Relaxed point defects in PdSe (P42/mbc)

Each is one defect in a periodic cell, named by the atoms that it adds and removes. Nearby atoms may have rearranged, and its site needn't be the most stable one. Unless it was free, the lattice is the bulk crystal's, which may come from another functional.

One interstitial B atom (BPd48Se48, charge +3), loosely relaxed in r2SCAN:
97
Lattice="0 11.6877 -7.0566 11.6877 0 -7.0566 -11.6877 0 -7.0566" pbc="T T T"
Pd -1.673 8.535 -17.639
Pd 1.541 11.15 -17.645
Se 3.769 7.155 -16.073
Se -2.067 10.375 -16.043
Pd -1.323 4.521 -15.892
Se 1.107 4.728 -15.904
Se -1.133 6.963 -15.875
Pd 1.311 7.169 -15.893
Pd 7.151 10.39 -15.884
Se 4.712 10.581 -15.886
Pd -4.531 10.339 -15.8
Se -6.976 10.54 -15.836
Se -4.566 7.898 -15.696
Se 1.283 9.621 -15.698
Pd 0.55 1.513 -14.119
Pd 2.652 4.227 -14.118
Pd -6.379 7.343 -14.117
Pd 5.307 7.395 -14.119
Pd -2.716 7.488 -14.111
Pd -8.585 9.985 -14.119
Pd 3.137 10.027 -14.119
Pd -0.524 10.162 -14.111
Se -1.27 2.051 -12.527
Se 4.454 3.805 -12.501
Se -4.568 7.894 -12.534
Se 7.117 7.924 -12.534
Se -10.428 9.602 -12.52
Se 1.286 9.617 -12.528
Pd -4.53 10.337 -12.433
Se -6.975 10.538 -12.405
Se 4.717 10.579 -12.358
Pd -1.329 4.515 -12.33
Se 1.1 4.725 -12.335
Se -1.139 6.96 -12.341
Pd 1.306 7.164 -12.343
Pd 7.156 10.385 -12.347
Se 2.094 1.266 -12.187
Se -3.786 4.571 -12.174
Se -7.933 7.147 -12.175
Se 3.767 7.152 -12.165
Se -2.069 10.373 -12.179
Se 9.609 10.386 -12.166
Pd -1.533 0.503 -10.582
Pd -4.222 2.761 -10.583
Pd 7.464 2.761 -10.583
Pd 1.679 3.121 -10.597
Pd -7.35 5.348 -10.611
Pd 4.336 5.35 -10.564
Pd -4.355 6.379 -10.578
Pd 7.334 6.381 -10.593
Pd -1.675 8.536 -10.583
Pd -7.516 9.006 -10.597
Pd 4.175 9.006 -10.584
Pd 1.544 11.15 -10.588
Se -9.591 1.272 -8.993
Se 2.085 1.278 -9.007
Se -3.786 4.57 -8.998
Se 7.905 4.575 -8.995
Se 3.756 7.153 -9.004
Se -2.082 10.392 -8.999
Se -4.658 1.118 -8.833
Se 6.973 1.153 -8.808
Pd 4.529 1.336 -8.806
Pd -1.321 4.522 -8.816
Se 1.117 4.707 -8.843
Se -1.138 6.963 -8.816
Pd 1.302 7.155 -8.834
Se -1.239 2.068 -8.662
Se 10.414 2.056 -8.651
Se -7.227 3.807 -8.668
Pd -7.122 1.337 -8.622
Se 4.541 3.8 -8.627
Se -4.569 7.929 -8.643
Se 1.256 9.607 -8.65
Pd 0.555 1.511 -7.061
Pd -3.076 1.71 -7.057
Pd 8.567 1.67 -7.056
B -5.48 2.033 -7.052
Pd -5.385 4.165 -7.053
Pd 2.681 4.185 -7.061
Pd 6.356 4.334 -7.056
Pd -2.723 7.5 -7.055
Pd -0.542 10.168 -7.055
Pd -7.122 1.332 -5.491
Se -1.235 2.064 -5.456
Se 4.54 3.795 -5.486
Se -4.657 1.118 -5.274
Se 6.978 1.151 -5.297
Pd 4.535 1.33 -5.306
Pd -1.323 4.517 -5.294
Se 1.113 4.705 -5.285
Se -1.143 6.96 -5.29
Pd 1.298 7.148 -5.289
Se 2.087 1.277 -5.116
Se -3.785 4.565 -5.111
Pd -1.532 0.503 -3.532
Pd 1.681 3.123 -3.526

One interstitial B atom (BPd48Se48, charge +1), loosely relaxed in r2SCAN:
97
Lattice="0 11.6877 -7.0566 11.6877 0 -7.0566 -11.6877 0 -7.0566" pbc="T T T"
Pd -1.68 8.487 -17.66
Pd 1.55 11.153 -17.66
Se 3.733 7.141 -16.053
Se -2.132 10.368 -16.136
Pd -1.318 4.515 -15.855
Se 1.12 4.748 -15.865
Se -1.159 6.958 -15.862
Pd -4.565 10.349 -15.869
Pd 7.15 10.351 -15.856
Se -7 10.557 -15.882
Se 4.709 10.563 -15.879
Pd 1.276 7.199 -15.838
Se -4.594 7.891 -15.705
Se 1.253 9.675 -15.688
Pd 0.559 1.511 -14.113
Pd 2.703 4.189 -14.116
Pd -6.411 7.352 -14.116
Pd 5.277 7.364 -14.118
Pd -2.738 7.506 -14.113
Pd -8.561 10.007 -14.118
Pd 3.124 10.042 -14.117
Pd -0.662 10.398 -14.109
Se -1.258 2.05 -12.54
Se 4.551 3.777 -12.528
Se -4.596 7.882 -12.527
Se 7.095 7.888 -12.531
Se -10.408 9.613 -12.531
Se 1.258 9.669 -12.533
Pd -1.317 4.512 -12.367
Se 1.121 4.748 -12.367
Se -1.155 6.958 -12.365
Pd 1.281 7.197 -12.389
Pd -4.561 10.34 -12.357
Pd 7.156 10.344 -12.369
Se -6.997 10.551 -12.358
Se 4.715 10.561 -12.362
Se 2.088 1.293 -12.184
Se -3.768 4.534 -12.159
Se -7.935 7.131 -12.165
Se 3.737 7.138 -12.179
Se 9.603 10.345 -12.199
Se -2.127 10.368 -12.085
Pd -1.535 0.479 -10.644
Pd -4.156 2.681 -10.57
Pd 7.528 2.678 -10.592
Pd 1.704 3.177 -10.616
Pd -7.391 5.315 -10.583
Pd 4.299 5.314 -10.592
Pd -4.327 6.357 -10.579
Pd 7.363 6.357 -10.59
Pd -1.674 8.489 -10.567
Pd -7.549 8.992 -10.582
Pd 4.146 8.994 -10.598
Pd 1.548 11.158 -10.568
Se 2.158 1.315 -9.079
Se -9.603 1.3 -8.989
Se -3.774 4.548 -8.979
Se 7.919 4.536 -9.008
Se 3.756 7.138 -9.014
Se -2.089 10.345 -8.966
Se -4.73 1.105 -8.821
Se 7.005 1.114 -8.805
Pd -7.166 1.322 -8.775
Pd 4.571 1.328 -8.825
Se 1.141 4.719 -8.82
Se -1.132 6.945 -8.787
Pd 1.311 7.166 -8.806
Se -1.222 2.007 -8.738
Pd -1.313 4.516 -8.717
Se 10.427 2.057 -8.626
Se -7.136 3.783 -8.641
Se 4.58 3.784 -8.646
Se -4.593 7.895 -8.646
Se 1.277 9.619 -8.642
B -1.173 0.738 -7.051
Pd -3.121 1.648 -7.051
Pd 0.73 1.633 -7.055
Pd 8.585 1.655 -7.052
Pd 2.716 4.171 -7.06
Pd -5.323 4.332 -7.057
Pd 6.393 4.311 -7.055
Pd -2.746 7.485 -7.058
Pd -0.535 10.156 -7.057
Se 4.579 3.779 -5.466
Se -1.22 2.007 -5.365
Pd -1.32 4.515 -5.393
Se -4.729 1.099 -5.283
Se 7.01 1.11 -5.292
Pd -7.162 1.313 -5.342
Pd 4.578 1.324 -5.294
Se 1.138 4.714 -5.307
Se -1.137 6.942 -5.324
Pd 1.308 7.157 -5.319
Se -3.778 4.54 -5.13
Se 2.164 1.308 -5.042
Pd -1.54 0.482 -3.461
Pd 1.7 3.175 -3.505

One interstitial B atom (BPd48Se48, charge +2, atomic moments summing to 0.9 μB), loosely relaxed in r2SCAN:
97
Lattice="0 11.6877 -7.0566 11.6877 0 -7.0566 -11.6877 0 -7.0566" pbc="T T T"
Pd -1.67 8.484 -17.655
Pd 1.54 11.164 -17.654
Se 3.735 7.141 -16.052
Se -2.131 10.366 -16.135
Pd -1.318 4.512 -15.86
Se 1.12 4.744 -15.867
Se -1.157 6.953 -15.857
Pd -4.567 10.351 -15.867
Pd 7.153 10.352 -15.858
Se -7.003 10.558 -15.884
Se 4.713 10.565 -15.878
Pd 1.278 7.196 -15.837
Se -4.595 7.892 -15.709
Se 1.255 9.672 -15.686
Pd 0.55 1.51 -14.114
Pd 2.705 4.191 -14.115
Pd -6.406 7.354 -14.116
Pd 5.278 7.362 -14.117
Pd -2.747 7.502 -14.113
Pd -8.564 10.012 -14.117
Pd 3.123 10.049 -14.116
Pd -0.655 10.386 -14.11
Se -1.262 2.048 -12.541
Se 4.55 3.777 -12.526
Se -4.597 7.883 -12.524
Se 7.095 7.89 -12.532
Se -10.406 9.616 -12.526
Se 1.259 9.668 -12.535
Pd -1.317 4.51 -12.367
Se 1.12 4.745 -12.366
Se -1.155 6.954 -12.369
Pd 1.28 7.194 -12.393
Pd -4.562 10.342 -12.361
Pd 7.161 10.345 -12.366
Se -6.998 10.552 -12.356
Se 4.72 10.563 -12.361
Se 2.082 1.297 -12.181
Se -3.767 4.535 -12.159
Se -7.935 7.134 -12.166
Se 3.738 7.138 -12.179
Se 9.608 10.338 -12.2
Se -2.127 10.366 -12.087
Pd -1.527 0.467 -10.648
Pd -4.151 2.692 -10.559
Pd 7.534 2.688 -10.601
Pd 1.69 3.173 -10.607
Pd -7.393 5.321 -10.583
Pd 4.297 5.32 -10.59
Pd -4.327 6.356 -10.579
Pd 7.363 6.356 -10.592
Pd -1.668 8.487 -10.57
Pd -7.544 8.991 -10.579
Pd 4.148 8.991 -10.599
Pd 1.541 11.168 -10.574
Se 2.16 1.314 -9.069
Se -9.609 1.303 -8.993
Se 7.92 4.538 -9.008
Se -3.772 4.556 -8.976
Se 3.755 7.139 -9.011
Se -2.085 10.34 -8.966
Se -4.735 1.105 -8.817
Se 7.009 1.115 -8.815
Pd -7.17 1.324 -8.777
Pd 4.576 1.329 -8.825
Se 1.141 4.722 -8.816
Se -1.131 6.945 -8.786
Pd 1.311 7.168 -8.801
Se -1.222 2.009 -8.745
Pd -1.312 4.518 -8.725
Se 10.423 2.053 -8.627
Se -7.138 3.784 -8.641
Se 4.582 3.786 -8.645
Se -4.594 7.897 -8.647
Se 1.279 9.623 -8.646
B -1.181 0.72 -7.054
Pd -3.12 1.627 -7.051
Pd 0.707 1.626 -7.058
Pd 8.58 1.657 -7.052
Pd 2.72 4.17 -7.059
Pd -5.327 4.331 -7.056
Pd 6.39 4.315 -7.054
Pd -2.749 7.483 -7.059
Pd -0.525 10.161 -7.056
Se 4.581 3.78 -5.464
Se -1.219 2.01 -5.363
Pd -1.317 4.518 -5.388
Se -4.732 1.099 -5.284
Se 7.015 1.112 -5.282
Pd -7.165 1.315 -5.338
Pd 4.583 1.324 -5.292
Se 1.137 4.719 -5.309
Se -1.135 6.945 -5.327
Pd 1.309 7.16 -5.317
Se 2.165 1.308 -5.052
Se -3.776 4.547 -5.133
Pd -1.53 0.47 -3.461
Pd 1.688 3.171 -3.514
